Relaxed surfaces of Ba3MgIr2O9 (P63/mmc)

Miller indices refer to the conventional cell with roughly a = 5.8 Å, c = 14.5 Å. A slab's termination, or an adsorbate's site, needn't be the most stable one. Unless it was free, the lattice is the bulk crystal's, which may come from another functional.

A (10-10) slab (18 Ba, 12 Ir, 6 Mg and 54 O atoms), relaxed in r2SCAN:
90
Lattice="5.7676 0 0 0 14.2729 0 0 0 30.7847" pbc="T T F"
O 2.884 10.734 8.065
Ba 0 10.876 8.105
Mg 0 7.263 8.34
O 1.526 8.271 8.487
O 4.242 8.271 8.487
O 1.489 13.049 8.866
O 4.279 13.049 8.866
Ir 2.884 9.295 9.433
O 0 5.904 9.577
Ir 2.884 12.059 9.572
Ba 2.884 1.175 9.713
O 0 1.184 9.765
Ba 2.884 5.806 9.759
O 1.573 10.629 10.256
O 4.194 10.629 10.256
O 1.399 3.547 10.478
O 4.369 3.547 10.478
O 2.884 8.253 11.02
Ir 0 2.307 11.236
Ir 0 4.817 11.222
O 2.884 13.054 11.227
Ba 0 13.148 11.296
Ba 0 8.378 11.36
O 1.399 5.975 11.991
O 4.369 5.975 11.991
O 1.415 1.21 12.055
O 4.352 1.21 12.055
O 0 3.59 12.82
Ba 2.884 3.551 12.943
Mg 2.884 7.113 12.925
Ba 2.884 10.731 12.906
Mg 2.884 0.028 12.976
O 0 10.744 12.96
O 1.401 8.35 13.695
O 4.367 8.35 13.695
O 1.39 13.102 13.773
O 4.378 13.102 13.773
Ba 0 5.923 14.534
Ir 0 9.451 14.524
Ba 0 1.234 14.589
O 2.884 5.941 14.615
Ir 0 11.992 14.556
O 2.884 1.185 14.678
O 1.364 10.712 15.32
O 4.404 10.712 15.32
O 1.52 3.576 15.464
O 4.248 3.576 15.464
O 0 8.322 16.106
Ir 2.884 4.855 16.227
Ba 2.884 8.37 16.194
O 0 13.077 16.169
Ir 2.884 2.315 16.259
Ba 2.884 13.059 16.25
O 1.494 5.965 17.011
O 4.273 5.965 17.011
O 1.483 1.213 17.088
O 4.285 1.213 17.088
O 2.884 3.608 17.824
Mg 0 7.164 17.808
Ba 0 10.687 17.84
Ba 0 3.595 17.878
Mg 0 14.25 17.858
O 2.884 10.727 17.964
O 1.469 8.347 18.729
O 4.299 8.347 18.729
O 1.485 13.111 18.793
O 4.282 13.111 18.793
Ba 2.884 1.242 19.424
Ba 2.884 6.011 19.488
Ir 2.884 9.444 19.548
O 0 5.918 19.557
Ir 2.884 11.953 19.562
O 0 1.117 19.764
O 1.485 10.683 20.307
O 4.282 10.683 20.307
O 1.311 3.492 20.528
O 4.457 3.492 20.528
O 2.884 8.32 21.018
Ba 0 12.943 21.025
Ba 0 8.311 21.071
Ir 0 4.923 21.211
O 2.884 13.041 21.207
Ir 0 2.158 21.351
O 1.395 5.912 21.918
O 4.373 5.912 21.918
O 1.358 1.135 22.297
O 4.41 1.135 22.297
Mg 2.884 0.127 22.444
O 0 3.598 22.719
Ba 2.884 3.74 22.679

A (10-10) slab (18 Ba, 12 Ir, 6 Mg and 54 O atoms, net moment 1.6 μB), relaxed in r2SCAN with the first 40 atoms held:
90
Lattice="5.7676 0 0 0 14.2729 0 0 0 31.5406" pbc="T T F"
O 1.309 10.705 12.742
O 4.458 10.705 12.742
O 1.575 3.568 12.895
O 4.193 3.568 12.895
O 0 8.309 13.609
O 0 13.101 13.609
Ir 2.884 2.214 13.651
Ir 2.884 4.922 13.651
Ba 2.884 8.379 13.651
Ba 2.884 13.03 13.651
O 1.478 1.172 14.463
O 4.29 1.172 14.463
O 1.478 5.964 14.463
O 4.29 5.964 14.463
O 2.884 3.568 15.163
Mg 0 0 15.316
Ba 0 3.568 15.316
Mg 0 7.136 15.316
Ba 0 10.705 15.316
O 2.884 10.705 15.469
O 1.478 8.309 16.169
O 4.29 8.309 16.169
O 1.478 13.101 16.169
O 4.29 13.101 16.169
O 0 1.172 17.022
Ba 2.884 1.243 16.981
Ba 2.884 5.894 16.981
O 0 5.964 17.022
Ir 2.884 9.351 16.981
Ir 2.884 12.059 16.981
O 1.575 10.705 17.737
O 4.193 10.705 17.737
O 1.309 3.568 17.89
O 4.458 3.568 17.89
Ir 0 2.214 18.646
Ir 0 4.922 18.646
O 2.884 8.309 18.604
Ba 0 8.379 18.646
Ba 0 13.03 18.646
O 2.884 13.101 18.604
O 1.224 3.545 8.247
O 4.544 3.545 8.247
Ir 0 2.119 8.922
Ir 0 4.954 8.957
O 1.418 1.031 9.41
O 4.35 1.031 9.41
O 1.415 6.064 9.457
O 4.353 6.064 9.457
Ba 2.884 3.571 10.213
O 0 3.531 10.259
Mg 2.884 0.071 10.406
Mg 2.884 7.056 10.405
O 0 10.709 10.488
Ba 2.884 10.712 10.484
O 1.473 8.362 11.189
O 4.294 8.362 11.189
O 1.472 13.058 11.187
O 4.295 13.058 11.187
Ir 0 9.337 11.939
Ir 0 12.074 11.942
O 2.884 1.169 12.037
O 2.884 5.973 12.046
Ba 0 1.148 12.062
Ba 0 5.991 12.058
O 1.398 1.155 19.429
O 4.37 1.155 19.429
O 1.398 5.981 19.429
O 4.369 5.981 19.429
O 0 3.568 20.247
Mg 2.884 0.044 20.333
Mg 2.884 7.093 20.333
Ba 2.884 10.705 20.291
Ba 2.884 3.568 20.38
O 0 10.705 20.489
O 1.398 8.346 21.137
O 4.369 8.346 21.137
O 1.398 13.063 21.137
O 4.369 13.063 21.137
Ba 0 1.096 21.811
Ba 0 6.04 21.811
Ir 0 9.409 22.028
Ir 0 12.001 22.028
O 2.884 1.153 22.055
O 2.884 5.983 22.055
O 1.388 10.705 22.757
O 4.38 10.705 22.757
Ba 2.884 8.26 23.338
Ba 2.884 13.149 23.338
O 0 8.2 23.468
O 0 13.21 23.468

A (11-20) slab (24 Ba, 16 Ir, 8 Mg and 72 O atoms), relaxed in r2SCAN:
120
Lattice="9.9898 0 0 0 14.2729 0 0 0 27.2634" pbc="T T F"
O 5.948 1.119 8.024
O 5.948 6.017 8.024
O 4.041 8.256 8.024
O 4.042 13.153 8.024
O 7.574 3.568 8.078
O 2.416 10.705 8.078
Ir 6.773 2.185 9.238
Ir 6.773 4.952 9.238
Ir 3.217 9.321 9.238
Ir 3.217 12.088 9.238
O 8.426 1.127 9.289
O 5.303 3.568 9.297
O 8.426 6.009 9.289
O 1.564 8.264 9.289
O 4.686 10.705 9.297
O 1.564 13.146 9.289
Ba 3.502 1.187 9.425
Ba 3.502 5.949 9.425
Ba 6.488 8.324 9.425
Ba 6.488 13.086 9.425
Ba 9.879 3.568 9.491
Ba 0.111 10.705 9.491
Mg 0 0 9.674
Mg 0 7.136 9.674
O 7.512 3.568 10.589
O 2.478 10.705 10.589
O 5.93 1.156 10.715
O 0.96 1.279 10.694
O 2.544 3.568 10.719
O 0.96 5.857 10.694
O 5.931 5.981 10.715
O 4.059 8.292 10.715
O 9.03 8.416 10.694
O 7.446 10.705 10.719
O 9.03 12.993 10.694
O 4.059 13.117 10.715
O 3.341 1.212 12.156
Ir 1.739 2.327 12.156
O 0.132 3.568 12.178
Ba 5.078 3.568 12.194
Ir 1.739 4.81 12.156
O 3.341 5.925 12.156
O 6.649 8.348 12.156
Ir 8.251 9.463 12.156
Ba 4.912 10.705 12.194
O 9.858 10.705 12.178
Ir 8.251 11.946 12.156
O 6.649 13.061 12.156
Mg 4.995 0 12.264
Ba 8.304 1.246 12.276
Ba 8.304 5.89 12.276
Mg 4.995 7.136 12.264
Ba 1.686 8.383 12.276
Ba 1.686 13.027 12.276
O 0.916 1.177 13.524
O 0.916 5.96 13.524
O 9.074 8.313 13.524
O 9.074 13.096 13.524
O 2.475 3.568 13.588
O 7.514 10.705 13.588
O 5.911 1.177 13.739
O 7.47 3.568 13.675
O 5.911 5.96 13.739
O 4.079 8.313 13.739
O 2.52 10.705 13.675
O 4.079 13.096 13.739
Mg 0 0 14.999
Ba 3.309 1.246 14.988
Ba 3.309 5.89 14.988
Mg 0 7.136 14.999
Ba 6.681 8.383 14.988
Ba 6.681 13.027 14.988
O 8.336 1.212 15.107
Ir 6.734 2.327 15.107
Ba 0.083 3.568 15.069
O 5.127 3.568 15.085
Ir 6.734 4.81 15.107
O 8.336 5.925 15.107
O 1.654 8.348 15.107
Ir 3.256 9.463 15.107
O 4.863 10.705 15.085
Ba 9.907 10.705 15.069
Ir 3.256 11.946 15.107
O 1.654 13.061 15.107
O 0.935 1.156 16.548
O 7.538 3.568 16.544
O 0.936 5.981 16.548
O 9.054 8.292 16.548
O 2.451 10.705 16.544
O 9.054 13.117 16.548
O 5.955 1.279 16.57
O 5.955 5.857 16.57
O 4.035 8.416 16.57
O 4.035 12.993 16.57
O 2.517 3.568 16.674
O 7.473 10.705 16.674
Mg 4.995 0 17.59
Mg 4.995 7.136 17.59
Ba 8.497 1.187 17.839
Ba 4.884 3.568 17.772
Ba 8.497 5.949 17.839
Ba 1.493 8.324 17.839
Ba 5.106 10.705 17.772
Ba 1.493 13.086 17.839
O 3.431 1.127 17.975
Ir 1.778 2.185 18.025
O 0.308 3.568 17.967
Ir 1.778 4.952 18.025
O 3.431 6.009 17.975
O 6.559 8.264 17.975
Ir 8.212 9.321 18.025
O 9.681 10.705 17.967
Ir 8.212 12.088 18.025
O 6.559 13.146 17.975
O 0.953 1.119 19.239
O 2.579 3.568 19.186
O 0.953 6.017 19.239
O 9.036 8.256 19.239
O 7.411 10.705 19.186
O 9.037 13.153 19.239

A (10-12) slab (18 Ba, 12 Ir, 6 Mg and 54 O atoms, net moment 1 μB), relaxed in r2SCAN with the first 38 atoms held:
90
Lattice="5.7676 0 0 0 17.4216 0 0 0 29.4265" pbc="T T F"
O 2.884 14.704 12.542
Ba 0 8.766 12.637
O 2.884 8.847 12.643
Ba 2.884 5.906 12.667
O 0 11.675 12.691
Ba 2.884 11.757 12.698
Ba 0 14.617 12.667
O 0 5.818 12.793
Ir 0 3.842 13.255
O 1.478 17.069 13.342
O 4.29 17.069 13.342
O 0 2.057 13.987
Ba 2.884 2.091 14.062
Ir 0 11.598 14.619
Mg 0 0.118 14.713
O 1.309 4.518 14.65
O 4.458 4.518 14.65
O 1.406 7.38 14.74
O 4.362 7.38 14.74
Mg 2.884 8.829 14.713
O 1.406 10.279 14.686
O 4.362 10.279 14.686
Ir 0 6.061 14.808
O 1.309 13.141 14.776
O 4.458 13.141 14.776
O 0 15.601 15.439
Ba 2.884 15.567 15.365
O 1.478 0.589 16.084
O 4.29 0.589 16.084
Ir 0 13.817 16.172
O 0 11.84 16.634
Ba 2.884 5.902 16.729
O 0 5.983 16.735
Ba 0 3.042 16.759
O 2.884 8.811 16.783
Ba 0 8.893 16.79
Ba 2.884 11.753 16.759
O 2.884 2.954 16.885
O 1.429 6.265 8.046
O 4.338 6.265 8.046
Ba 0 8.562 8.628
O 2.884 8.547 8.705
Ir 2.884 6.586 9.1
O 2.884 4.793 9.913
Ba 0 5.096 10.08
O 1.473 13.077 10.546
O 4.295 13.077 10.546
O 1.583 7.357 10.556
O 4.185 7.357 10.556
O 1.412 10.161 10.59
O 4.356 10.161 10.59
Ir 2.884 14.299 10.629
Ir 2.884 8.933 10.681
Mg 0 11.697 10.725
O 1.61 15.912 10.766
O 4.158 15.912 10.766
Mg 2.884 3.031 10.883
O 2.884 1.073 11.299
Ba 0 0.836 11.395
O 1.316 3.401 11.865
O 4.452 3.401 11.865
Ir 2.884 16.67 12.04
Ir 2.884 1.013 17.435
O 1.319 14.214 17.564
O 4.448 14.214 17.564
Ba 0 16.796 17.993
O 2.884 16.555 18.092
Mg 2.884 14.613 18.548
Ir 2.884 8.781 18.693
O 1.501 1.63 18.801
O 4.267 1.63 18.801
O 1.486 4.482 18.781
O 4.282 4.482 18.781
Mg 0 5.984 18.832
O 1.482 7.437 18.765
O 4.285 7.437 18.765
Ir 2.884 3.095 18.885
O 1.564 10.315 18.877
O 4.203 10.315 18.877
Ba 0 12.487 19.378
O 2.884 12.831 19.556
Ir 2.884 11.029 20.347
Ba 0 3.333 20.671
Ba 2.884 5.999 20.655
O 2.884 9.013 20.698
O 2.884 3.32 20.774
Ba 0 8.803 20.761
O 0 5.968 20.882
O 1.453 11.321 21.427
O 4.315 11.321 21.427

A (11-22) slab (24 Ba, 16 Ir, 8 Mg and 72 O atoms, net moment 0.2 μB), relaxed in r2SCAN:
120
Lattice="9.9898 0 0 0 15.3942 0 0 0 28.9228" pbc="T T F"
O 2.277 0.034 7.194
O 2.541 2.495 8.055
Ir 1.711 0.678 8.664
O 0.966 4.834 8.859
O 0.392 2.062 9.247
Ba 4.928 1.986 9.29
Ir 1.809 3.398 9.593
O 8.973 7.017 9.577
O 0.95 14.649 9.646
O 5.656 14.794 9.81
O 3.475 4.337 9.981
Ba 8.476 4.347 10.111
Ba 6.432 12.18 10.2
O 2.462 1.551 10.345
O 7.438 1.611 10.522
O 7.458 9.409 10.55
Mg 9.818 13.449 10.727
Mg 4.996 5.376 10.763
O 6.509 6.626 10.838
Ba 1.473 6.553 10.956
O 8.101 14.21 10.977
Ir 8.208 7.604 11.103
O 9.212 11.623 11.236
Ba 3.325 14.299 11.162
O 5.963 3.82 11.279
O 0.963 3.868 11.337
O 4.221 11.59 11.298
Ir 6.598 15.356 11.37
O 9.768 8.799 11.633
Ba 0.009 1.177 11.851
O 5.056 1.192 11.863
Ba 5.057 8.97 11.871
O 9.018 6.06 12.101
O 3.972 6.141 12.166
Ir 8.39 10.154 12.151
Ir 6.706 2.299 12.27
O 0.862 13.74 12.341
O 5.79 13.87 12.351
O 8.353 3.295 12.626
Ba 1.746 11.055 12.687
O 6.804 11.163 12.674
Ba 3.316 3.268 12.772
O 7.574 8.452 12.882
O 7.457 0.608 13.092
O 2.526 8.351 13.056
Mg 4.947 12.152 13.14
O 2.431 0.553 13.23
Mg 9.985 4.412 13.184
O 1.628 5.632 13.52
Ba 6.68 5.592 13.604
O 3.228 13.197 13.667
Ba 8.275 13.316 13.685
Ir 3.272 6.634 13.915
O 9.215 10.549 13.857
O 5.936 2.902 13.975
O 4.186 10.487 14.028
O 0.934 2.792 14.148
Ir 1.649 14.278 14.076
Ba 9.964 7.784 14.347
O 4.91 7.736 14.39
O 0.085 0.095 14.533
Ba 5.02 0.047 14.576
O 4.061 5.039 14.775
Ir 3.346 8.947 14.847
O 9.048 4.929 14.948
O 0.809 12.738 14.894
Ir 1.723 1.197 15.008
O 5.77 12.676 15.066
Ba 6.71 9.909 15.237
Ba 8.305 2.239 15.319
O 1.767 10.028 15.256
O 3.367 2.2 15.403
Mg 4.999 3.419 15.739
O 2.564 7.278 15.693
O 7.527 7.223 15.831
Mg 0.048 11.073 15.783
O 2.469 14.874 15.867
O 7.411 14.773 16.041
Ba 1.679 4.563 16.151
O 8.181 12.062 16.249
Ba 3.249 12.17 16.236
O 6.632 4.537 16.297
O 9.194 9.355 16.572
O 4.133 9.485 16.582
Ir 8.279 5.532 16.653
O 1.022 1.69 16.757
O 5.967 1.771 16.822
Ir 6.595 13.071 16.772
O 9.928 6.639 17.06
Ba 4.986 6.654 17.072
Ba 9.928 14.255 17.052
O 5.217 14.427 17.29
O 4.031 3.963 17.586
O 9.021 4.011 17.644
Ir 8.386 7.87 17.553
O 0.774 11.635 17.625
O 5.773 11.602 17.687
Ir 6.777 0.227 17.82
Ba 1.67 8.927 17.761
O 6.883 9.015 17.946
Ba 3.522 1.278 17.967
O 8.476 1.205 18.085
Mg 9.988 2.455 18.16
Mg 5.167 9.776 18.196
O 7.547 6.22 18.401
O 7.527 13.816 18.373
O 2.532 6.28 18.578
Ba 8.553 11.046 18.723
Ba 6.509 3.484 18.812
O 1.52 3.494 18.941
O 9.329 8.432 19.113
O 6.012 0.814 19.346
Ir 3.186 4.433 19.33
O 4.045 8.576 19.277
Ba 0.067 5.845 19.633
O 4.603 5.769 19.676
O 4.029 2.997 20.063
Ir 3.283 7.153 20.259
O 2.454 5.336 20.868
O 2.718 7.797 21.729
